Relaxed structures from a DFT study of Gd in place of Ga at the 180° domain wall on (10-10) in wurtzite GaN

They can include metastable forms and reference structures, such as a clean host or a free molecule. Learned potentials proposed many of the starting structures, and made any amorphous part.

The defect with the wall at one place (Ga107GdN108), relaxed in r2SCAN+rVV10:
216
Lattice="10.3488 0 0 0 9.5308 0 0.0003 1.5883 24.8542" pbc="T T T"
N 2.862 2.293 0.971
Ga 4.84 2.294 0.98
N 8.034 2.294 0.967
Ga 10.014 2.293 0.973
N 2.862 5.473 0.971
Ga 4.84 5.473 0.98
N 8.034 5.473 0.968
Ga 10.014 5.474 0.973
N 2.862 8.648 0.972
Ga 4.84 8.648 0.982
N 8.034 8.649 0.97
Ga 10.014 8.648 0.978
Ga 2.233 0.706 1.847
Ga 7.407 0.706 1.846
N 0.294 3.883 1.846
Ga 2.233 3.883 1.842
Ga 7.406 3.883 1.841
Ga 2.233 7.06 1.847
Ga 7.407 7.06 1.846
N 0.293 0.707 1.856
N 5.467 0.706 1.864
N 5.467 3.883 1.861
N 0.293 7.06 1.857
N 5.467 7.06 1.865
N 2.869 0.707 3.689
Ga 4.813 0.706 3.699
N 8.042 0.707 3.688
Ga 9.988 0.708 3.689
N 2.87 3.883 3.682
Ga 4.813 3.883 3.694
N 8.041 3.883 3.682
Ga 9.986 3.883 3.673
N 2.869 7.06 3.689
Ga 4.813 7.06 3.699
N 8.042 7.06 3.688
Ga 9.988 7.059 3.689
N 0.282 2.303 4.581
Ga 2.231 2.298 4.595
N 5.455 2.296 4.603
Ga 7.403 2.297 4.596
N 0.282 5.463 4.581
Ga 2.231 5.468 4.595
N 5.455 5.47 4.604
Ga 7.403 5.47 4.596
N 0.283 8.649 4.588
Ga 2.231 8.649 4.6
N 5.455 8.649 4.607
Ga 7.405 8.649 4.599
N 2.869 2.301 6.429
Ga 4.815 2.298 6.437
N 8.037 2.3 6.431
Ga 9.985 2.313 6.406
N 2.869 5.466 6.429
Ga 4.815 5.469 6.437
N 8.037 5.466 6.431
Ga 9.985 5.454 6.407
N 2.865 8.649 6.438
Ga 4.814 8.649 6.441
N 8.043 8.649 6.434
Ga 9.993 8.649 6.419
N 0.278 0.732 7.289
Ga 2.224 0.715 7.338
N 5.455 0.709 7.35
Ga 7.402 0.709 7.342
N 0.278 3.883 7.35
N 0.278 7.034 7.289
Ga 2.224 7.052 7.338
N 5.455 7.058 7.35
Ga 7.402 7.058 7.342
Ga 2.228 3.883 7.351
N 5.45 3.883 7.36
Ga 7.398 3.883 7.352
Ga 9.992 0.727 9.111
Ga 9.992 7.039 9.111
N 2.876 0.733 9.17
Ga 4.811 0.723 9.182
N 8.034 0.703 9.183
N 2.858 3.883 9.19
Ga 4.81 3.883 9.196
N 8.041 3.883 9.187
Ga 9.99 3.883 9.188
N 2.876 7.034 9.17
Ga 4.811 7.043 9.182
N 8.034 7.063 9.183
N 0.362 8.649 9.832
Ga 2.265 8.649 10.035
N 0.264 2.285 10.111
Ga 2.216 2.296 10.104
N 5.455 2.297 10.114
Ga 7.399 2.295 10.096
N 0.264 5.481 10.111
Ga 2.216 5.471 10.104
N 5.455 5.469 10.114
Ga 7.399 5.472 10.096
N 5.391 8.649 10.099
Ga 7.332 8.649 10.074
N 2.881 2.315 11.933
N 8.034 2.288 11.939
N 2.881 5.452 11.933
N 8.034 5.479 11.939
N 2.798 8.649 11.941
N 7.813 8.649 11.937
Gd 10.033 8.649 11.943
Ga 4.808 2.312 11.956
Ga 9.98 2.333 11.971
Ga 9.98 5.433 11.971
Ga 4.808 5.454 11.956
Ga 4.779 8.649 11.961
Ga 2.233 3.883 12.836
Ga 7.422 3.883 12.833
Ga 7.336 7.042 12.834
Ga 7.336 10.256 12.834
N 0.258 3.883 12.856
N 5.45 3.883 12.851
Ga 2.294 7.014 12.88
N 5.363 7.048 12.868
N 5.363 10.249 12.868
Ga 2.294 10.284 12.88
N 0.35 0.91 12.976
N 0.35 6.856 12.976
Ga 0.336 3.883 14.801
N 2.317 3.883 14.783
Ga 5.527 3.883 14.795
N 7.507 3.883 14.775
N 2.37 7.063 14.825
Ga 5.495 7.056 14.811
N 7.481 7.055 14.774
N 2.37 10.234 14.825
Ga 5.495 10.242 14.811
N 7.481 10.242 14.774
Ga 0.391 7.018 14.867
Ga 0.391 10.279 14.867
Ga 8.125 8.649 15.646
Ga 2.96 2.31 15.685
N 4.898 2.307 15.695
Ga 8.124 2.293 15.663
N 10.062 2.315 15.729
Ga 2.96 5.456 15.685
N 4.898 5.459 15.695
Ga 8.124 5.474 15.664
N 10.063 5.451 15.729
Ga 2.975 8.649 15.701
N 4.907 8.649 15.702
N 10.076 8.649 15.675
Ga 0.37 2.306 17.549
N 2.317 2.3 17.525
Ga 5.548 2.298 17.528
N 7.491 2.296 17.51
Ga 0.37 5.46 17.549
N 2.317 5.466 17.525
Ga 5.548 5.469 17.528
N 7.491 5.471 17.51
Ga 0.367 8.649 17.526
N 2.313 8.649 17.53
Ga 5.557 8.649 17.53
N 7.501 8.649 17.501
Ga 2.956 3.883 18.439
N 4.904 3.883 18.438
Ga 8.126 3.883 18.426
Ga 2.954 7.058 18.432
N 4.904 7.06 18.431
Ga 8.13 7.06 18.42
N 10.078 7.06 18.435
Ga 2.954 10.239 18.431
N 4.904 10.237 18.43
Ga 8.13 10.237 18.42
N 10.078 10.237 18.434
N 10.073 3.883 18.459
Ga 0.365 3.883 20.284
N 2.314 3.883 20.272
Ga 5.54 3.883 20.271
N 7.488 3.883 20.262
Ga 0.365 7.061 20.269
N 2.315 7.059 20.266
Ga 5.54 7.06 20.266
N 7.489 7.061 20.256
Ga 0.366 10.236 20.269
N 2.315 10.238 20.266
Ga 5.54 10.237 20.266
N 7.489 10.237 20.256
Ga 2.958 2.294 21.173
N 4.902 2.293 21.178
Ga 8.131 2.293 21.166
N 10.075 2.291 21.182
Ga 2.958 5.473 21.173
N 4.902 5.473 21.179
Ga 8.131 5.473 21.166
N 10.075 5.475 21.182
Ga 2.957 8.649 21.169
N 4.902 8.649 21.176
Ga 8.131 8.649 21.164
N 10.076 8.649 21.177
Ga 0.363 2.292 23.02
N 2.303 2.294 23.006
Ga 5.538 2.294 23.02
N 7.477 2.293 23
Ga 0.363 5.473 23.021
N 2.303 5.472 23.006
Ga 5.538 5.472 23.02
N 7.477 5.472 23
Ga 0.363 8.649 23.017
N 2.303 8.649 23.003
Ga 5.538 8.649 23.018
N 7.477 8.649 22.999
Ga 2.931 3.883 23.886
N 4.91 3.883 23.894
Ga 8.104 3.883 23.881
N 10.082 3.882 23.89
Ga 2.931 7.061 23.886
N 4.91 7.061 23.895
Ga 8.104 7.061 23.882
N 10.082 7.062 23.891
Ga 2.931 10.236 23.887
N 4.91 10.236 23.896
Ga 8.104 10.236 23.883
N 10.083 10.236 23.894

The defect with the wall at one place (Ga107GdN108), relaxed in r2SCAN+rVV10:
216
Lattice="10.3488 0 0 0 9.5308 0 0.0003 1.5883 24.8542" pbc="T T T"
N 2.863 2.294 0.969
Ga 4.841 2.294 0.978
N 8.036 2.294 0.968
Ga 10.015 2.293 0.974
N 2.863 5.473 0.97
Ga 4.841 5.473 0.979
N 8.035 5.473 0.969
Ga 10.015 5.474 0.975
N 2.863 8.649 0.972
Ga 4.842 8.649 0.98
N 8.036 8.649 0.971
Ga 10.015 8.648 0.979
Ga 2.235 0.706 1.846
Ga 7.409 0.707 1.847
N 0.296 3.883 1.847
Ga 2.235 3.883 1.841
Ga 7.407 3.883 1.842
Ga 2.235 7.06 1.847
Ga 7.408 7.06 1.847
N 0.295 0.707 1.857
N 5.469 0.706 1.863
N 5.468 3.883 1.859
N 0.295 7.06 1.858
N 5.469 7.06 1.864
N 2.871 0.707 3.689
Ga 4.815 0.706 3.698
N 8.045 0.707 3.689
Ga 9.991 0.708 3.69
N 2.872 3.883 3.682
Ga 4.815 3.883 3.693
N 8.044 3.883 3.684
Ga 9.988 3.883 3.675
N 2.871 7.06 3.689
Ga 4.816 7.06 3.698
N 8.045 7.06 3.69
Ga 9.991 7.059 3.691
N 0.285 2.303 4.582
Ga 2.234 2.298 4.595
N 5.458 2.296 4.603
Ga 7.406 2.297 4.598
N 0.285 5.463 4.583
Ga 2.234 5.468 4.595
N 5.458 5.47 4.603
Ga 7.406 5.47 4.598
N 0.286 8.649 4.59
Ga 2.234 8.649 4.6
N 5.458 8.649 4.606
Ga 7.408 8.649 4.601
N 2.872 2.301 6.429
Ga 4.819 2.298 6.436
N 8.041 2.3 6.434
Ga 9.989 2.313 6.408
N 2.872 5.466 6.429
Ga 4.819 5.468 6.436
N 8.041 5.466 6.434
Ga 9.989 5.454 6.408
N 2.868 8.649 6.438
Ga 4.817 8.649 6.44
N 8.047 8.649 6.436
Ga 9.997 8.649 6.42
N 0.282 0.732 7.292
Ga 2.229 0.715 7.34
N 5.46 0.709 7.348
Ga 7.407 0.709 7.346
N 0.282 7.035 7.292
Ga 2.229 7.052 7.34
N 5.46 7.058 7.348
Ga 7.407 7.058 7.346
N 0.282 3.883 7.353
Ga 2.233 3.883 7.352
N 5.455 3.883 7.359
Ga 7.404 3.883 7.357
Ga 9.995 0.727 9.112
Ga 9.995 7.039 9.112
N 2.88 0.733 9.17
Ga 4.816 0.724 9.178
N 8.039 0.703 9.187
N 2.864 3.883 9.189
Ga 4.816 3.883 9.193
N 8.046 3.883 9.192
Ga 9.993 3.883 9.19
N 2.88 7.034 9.17
Ga 4.816 7.043 9.178
N 8.039 7.064 9.187
N 0.368 8.649 9.836
Ga 2.274 8.649 10.041
N 0.271 2.286 10.115
Ga 2.226 2.296 10.109
N 5.462 2.298 10.112
Ga 7.409 2.294 10.109
N 0.271 5.481 10.115
Ga 2.226 5.47 10.109
N 5.462 5.469 10.112
Ga 7.409 5.472 10.109
N 5.395 8.649 10.094
Ga 7.338 8.649 10.086
N 2.879 2.315 11.937
Ga 4.815 2.31 11.946
N 2.879 5.451 11.937
Ga 4.815 5.456 11.946
N 2.796 8.649 11.946
N 7.81 8.649 11.947
Gd 10.034 8.648 11.938
N 8.034 2.288 11.951
Ga 9.991 2.332 11.97
Ga 9.991 5.434 11.971
N 8.034 5.478 11.951
Ga 4.792 8.649 11.952
N 0.276 3.883 12.888
Ga 2.217 3.883 12.866
N 5.458 3.883 12.877
Ga 7.4 3.883 12.866
Ga 2.268 7.01 12.899
N 5.39 7.047 12.883
Ga 7.33 7.044 12.874
N 5.39 10.25 12.883
Ga 2.268 10.287 12.898
Ga 7.33 10.253 12.875
N 0.363 0.908 13.012
N 0.363 6.857 13.012
N 2.869 3.883 14.706
Ga 4.813 3.883 14.72
N 8.053 3.883 14.7
Ga 9.995 3.883 14.737
N 2.884 7.056 14.739
Ga 4.813 7.056 14.743
N 8.046 7.056 14.698
N 2.884 10.241 14.739
Ga 4.813 10.241 14.743
N 8.046 10.241 14.698
Ga 9.993 7.017 14.781
Ga 9.993 10.28 14.781
Ga 2.239 2.301 15.611
N 5.447 2.301 15.606
Ga 7.424 2.3 15.594
Ga 2.239 5.465 15.611
N 5.448 5.465 15.606
Ga 7.424 5.466 15.594
N 0.258 8.648 15.611
Ga 2.242 8.649 15.6
N 5.455 8.649 15.602
Ga 7.431 8.649 15.589
N 0.262 2.322 15.665
N 0.261 5.444 15.665
Ga 5.518 2.296 17.549
N 7.498 2.296 17.535
Ga 5.518 5.47 17.549
N 7.498 5.471 17.535
N 2.319 8.649 17.541
Ga 5.523 8.649 17.545
N 7.503 8.648 17.532
Ga 0.348 2.306 17.587
N 2.327 2.298 17.553
Ga 0.348 5.461 17.587
N 2.327 5.469 17.553
Ga 0.342 8.648 17.558
Ga 2.956 3.883 18.428
N 4.895 3.883 18.436
Ga 8.123 3.883 18.419
Ga 2.953 7.062 18.418
N 4.893 7.062 18.429
Ga 8.126 7.059 18.413
N 10.065 7.061 18.443
Ga 2.952 10.235 18.417
N 4.893 10.236 18.429
Ga 8.126 10.238 18.413
N 10.065 10.236 18.443
N 10.06 3.883 18.469
Ga 0.368 3.883 20.293
N 2.314 3.883 20.269
Ga 5.542 3.883 20.273
N 7.486 3.883 20.262
Ga 0.367 7.062 20.278
N 2.314 7.061 20.262
Ga 5.541 7.061 20.268
N 7.487 7.06 20.257
Ga 0.367 10.235 20.277
N 2.314 10.236 20.261
Ga 5.541 10.237 20.268
N 7.487 10.237 20.256
Ga 2.955 2.293 21.167
N 4.9 2.293 21.175
Ga 8.128 2.293 21.164
N 10.074 2.29 21.184
Ga 2.955 5.473 21.167
N 4.9 5.473 21.175
Ga 8.128 5.473 21.164
N 10.074 5.476 21.184
Ga 2.955 8.649 21.166
N 4.9 8.649 21.173
Ga 8.128 8.649 21.162
N 10.073 8.649 21.18
Ga 0.363 2.292 23.022
N 2.303 2.293 23.004
Ga 5.537 2.294 23.017
N 7.477 2.294 23.001
Ga 0.363 5.473 23.023
N 2.303 5.473 23.004
Ga 5.537 5.472 23.017
N 7.477 5.472 23.001
Ga 0.363 8.649 23.02
N 2.303 8.649 23.002
Ga 5.537 8.649 23.017
N 7.476 8.649 22.999
Ga 2.931 3.883 23.883
N 4.91 3.883 23.892
Ga 8.104 3.883 23.881
N 10.083 3.882 23.891
Ga 2.931 7.061 23.884
N 4.91 7.061 23.893
Ga 8.104 7.061 23.882
N 10.082 7.062 23.892
Ga 2.931 10.236 23.886
N 4.91 10.236 23.894
Ga 8.104 10.236 23.884
N 10.083 10.236 23.895
